Relaxed structures from a DFT study of the reaction Al(CH3)3* → Al(CH3)2* + CH3* on Al/Sc-terminated Al3Sc(111) precovered with 8.6 Cl per nm²

They can include metastable forms and reference structures, such as a clean host or a free molecule. Learned potentials proposed many of the starting structures, and made any amorphous part.

A slab (Al48Cl10Sc16), relaxed in rev-vdW-DF2 with the first 32 atoms held:
74
Lattice="11.5808 0 0 -5.7904 10.0292 0 0 0 27.5" pbc="T T F"
Sc 0 0 6
Al 2.895 0 6
Sc 5.79 0 6
Al 8.686 0 6
Al -1.448 2.507 6
Al 1.448 2.507 6
Al 4.343 2.507 6
Al 7.238 2.507 6
Sc -2.895 5.015 6
Al 0 5.015 6
Sc 2.895 5.015 6
Al 5.79 5.015 6
Al -4.343 7.522 6
Al -1.448 7.522 6
Al 1.448 7.522 6
Al 4.343 7.522 6
Al 1.448 0.836 8.364
Al 4.343 0.836 8.364
Al 7.238 0.836 8.364
Al 10.133 0.836 8.364
Sc 0 3.343 8.364
Al 2.895 3.343 8.364
Sc 5.79 3.343 8.364
Al 8.686 3.343 8.364
Al -1.448 5.85 8.364
Al 1.448 5.85 8.364
Al 4.343 5.85 8.364
Al 7.238 5.85 8.364
Sc -2.895 8.358 8.364
Al 0 8.358 8.364
Sc 2.895 8.358 8.364
Al 5.79 8.358 8.364
Al 0.019 1.639 10.689
Al 5.817 1.65 10.744
Al 1.438 4.18 10.734
Al 4.296 4.197 10.654
Al -2.898 6.638 10.735
Sc -0.028 6.718 10.704
Al 2.884 6.653 10.733
Al -4.381 9.2 10.744
Al 4.348 9.214 10.72
Al -1.446 9.26 10.745
Sc 2.882 1.696 10.753
Sc 8.714 1.675 10.793
Al -1.461 4.189 10.777
Al 7.251 4.2 10.775
Sc 5.772 6.679 10.785
Al 1.402 9.199 10.761
Al 4.415 2.613 12.885
Al 0.067 4.999 12.923
Al 7.195 2.501 13.026
Al 1.433 7.508 13.035
Al 4.216 7.483 12.997
Al -4.307 7.59 13.012
Al -1.567 7.565 12.974
Al 2.92 9.946 13.011
Al 2.866 0.021 13.068
Al -1.314 2.572 13.109
Al 5.784 4.922 13.074
Al 1.376 2.477 13.161
Sc 2.866 4.965 13.194
Sc 5.77 10.008 13.197
Sc 5.761 0.02 13.29
Sc -2.878 5.015 13.292
Cl 9.762 0.112 15.047
Cl 3.793 6.467 15.049
Cl -1.695 6.57 15.021
Cl 3.846 0.202 15.105
Cl 6.742 1.683 15.079
Cl -1.945 3.369 15.127
Cl 2.276 3.374 15.132
Cl 6.82 5.149 15.087
Cl 0.95 8.387 15.073
Cl -4.877 8.485 15.055
